Relaxed point defects in NdMg5Ni (Cmcm)

Each is one defect in a periodic cell, named by the atoms that it adds and removes. Nearby atoms may have rearranged, and its site needn't be the most stable one. Unless it was free, the lattice is the bulk crystal's, which may come from another functional.

One interstitial H atom (HMg20Nd4Ni4), relaxed in r2SCAN with the lattice free:
29
Lattice="6.6056 -5.0636 0.0026 -8.8086 -0.0019 -0.0004 13.2124 0.0108 -13.8087" pbc="T T T"
Mg 8.806 -2.901 -12.76
Mg 13.216 -2.911 -12.768
Mg 6.615 -0.939 -11.87
Mg 11.003 -0.94 -11.857
Nd 6.606 -3.901 -10.359
Nd 11.009 -3.901 -10.363
Ni 4.405 -1.721 -10.372
Ni 8.808 -1.725 -10.341
Mg 2.203 -0.943 -8.851
Mg 6.605 -0.943 -8.863
Mg 4.398 -2.906 -7.962
Mg 8.814 -2.916 -7.947
Mg 6.598 -5.022 -6.904
Mg 11.017 -5.015 -6.898
Mg 2.202 -2.06 -5.858
Mg 6.607 -2.07 -5.91
Mg 4.405 -4.012 -4.968
Mg 8.806 -4.048 -4.962
H -2.203 -1.679 -3.87
Ni 2.216 -3.247 -3.451
Ni 6.594 -3.228 -3.475
Nd 0.011 -1.103 -3.459
Nd 4.396 -1.061 -3.458
Mg -0.02 -4.035 -1.949
Mg 4.424 -4.006 -1.946
Mg -2.203 -2.062 -1.03
Mg 2.204 -2.059 -1.05
Mg -2.213 -5.033 0
Mg 2.213 -5.018 -0.028
